Relaxed structures: Si0.1875Ge0.78125Sn0.03125/Ge on Ge(110)

Each layer is strained to the substrate's lattice, and an alloy is one quasirandom cell.

A superlattice of the two layers (Ge114Si12Sn2), relaxed in r2SCAN:
128
Lattice="7.9903 0 0 0 11.3 0 0 0 31.8969" pbc="T T T"
Ge 0.006 0.02 1.008
Si 3.99 0.021 1.008
Ge 2.028 4.258 0.968
Ge 5.962 4.259 0.996
Ge 0.002 5.644 0.993
Si 3.994 5.647 1
Ge 2.029 9.923 1.01
Ge 5.962 9.936 0.994
Ge 5.979 8.458 2.941
Ge 0.007 1.444 3
Ge 3.987 1.402 2.983
Ge 5.98 2.839 2.995
Ge 2.01 2.869 2.978
Ge 3.999 7.024 2.972
Ge 7.988 7.079 2.967
Ge 2.012 8.469 2.985
Si 2.025 4.353 4.859
Ge 5.993 9.833 4.943
Ge 5.963 4.276 4.982
Ge 0.016 5.691 4.986
Si 3.98 5.666 4.957
Ge 1.995 9.845 5.012
Ge 4.008 11.247 4.966
Ge 7.974 11.262 4.956
Sn 2.01 2.847 6.911
Ge 4.076 1.313 6.98
Ge 7.905 1.353 6.952
Ge 5.976 2.822 6.961
Ge 3.961 7.037 6.954
Si 0.032 7.087 6.963
Si 1.982 8.444 6.971
Ge 6.009 8.434 6.956
Ge 5.966 4.27 8.938
Si 4.002 5.673 8.948
Ge 7.981 5.695 8.928
Ge 2.025 9.876 8.917
Si 4.002 11.266 8.948
Ge 2.023 4.335 9.016
Ge 5.965 9.875 8.956
Ge 7.983 11.275 8.959
Ge 0.008 1.433 10.936
Ge 3.989 1.387 10.905
Ge 5.981 2.834 10.929
Ge 4.007 7.029 10.927
Ge 7.982 7.086 10.93
Ge 2.013 8.466 10.929
Ge 5.98 8.456 10.932
Ge 2.011 2.861 10.955
Si 2.025 4.333 12.843
Ge 5.966 4.264 12.927
Ge 0.019 5.672 12.928
Si 3.979 5.651 12.897
Ge 5.995 9.85 12.913
Ge 4.007 11.26 12.911
Ge 7.979 11.269 12.905
Ge 1.995 9.852 12.952
Ge 4.077 1.336 14.915
Ge 7.908 1.344 14.91
Ge 5.988 2.822 14.913
Sn 2.002 2.853 14.91
Ge 3.961 7.048 14.872
Si 0.034 7.067 14.904
Si 1.974 8.437 14.904
Ge 6.018 8.422 14.907
Ge 5.999 4.251 16.904
Ge 4.007 5.683 16.921
Ge 7.979 5.709 16.899
Ge 1.993 9.84 16.867
Ge 5.997 9.827 16.927
Ge 4.008 11.244 16.911
Ge 7.977 11.257 16.913
Ge 1.992 4.324 17.027
Ge 0 1.4 18.9
Ge 3.995 1.403 18.891
Ge 1.995 2.822 18.942
Ge 5.996 2.823 18.896
Ge 4.005 7.075 18.929
Ge 7.981 7.072 18.928
Ge 1.996 8.476 18.907
Ge 5.994 8.479 18.955
Ge 0.003 0.011 20.917
Ge 3.992 0.016 20.914
Ge 1.999 4.223 20.941
Ge 5.992 4.225 20.909
Ge 0.002 5.638 20.912
Ge 3.994 5.641 20.915
Ge 1.999 9.895 20.904
Ge 5.992 9.908 20.931
Ge 0.002 1.416 22.921
Ge 3.994 1.415 22.922
Ge 1.998 2.827 22.938
Ge 5.992 2.826 22.916
Ge 3.996 7.061 22.913
Ge 7.989 7.062 22.907
Ge 1.999 8.477 22.904
Ge 5.992 8.479 22.916
Ge 0 -0.001 24.915
Ge 3.995 0 24.919
Ge 1.997 4.245 24.923
Ge 5.993 4.241 24.913
Ge -0.001 5.656 24.912
Ge 3.996 5.656 24.919
Ge 1.997 9.885 24.91
Ge 5.993 9.887 24.916
Ge 0.001 1.412 26.914
Ge 3.994 1.418 26.917
Ge 1.996 2.831 26.914
Ge 5.995 2.829 26.912
Ge 3.996 7.068 26.92
Ge 7.989 7.062 26.913
Ge 1.996 8.477 26.912
Ge 5.994 8.477 26.913
Ge 0 0.002 28.915
Ge 3.995 0.002 28.915
Ge 2 4.244 28.907
Ge 5.99 4.241 28.911
Ge 3.996 5.658 28.922
Ge 7.989 5.659 28.919
Ge 2 9.886 28.912
Ge 5.99 9.889 28.907
Ge 0.001 1.427 30.906
Ge 3.994 1.392 30.932
Ge 2.009 2.825 30.893
Ge 5.982 2.826 30.908
Ge 3.998 7.049 30.944
Ge 7.988 7.084 30.914
Ge 2.009 8.484 30.92
Ge 5.982 8.491 30.912
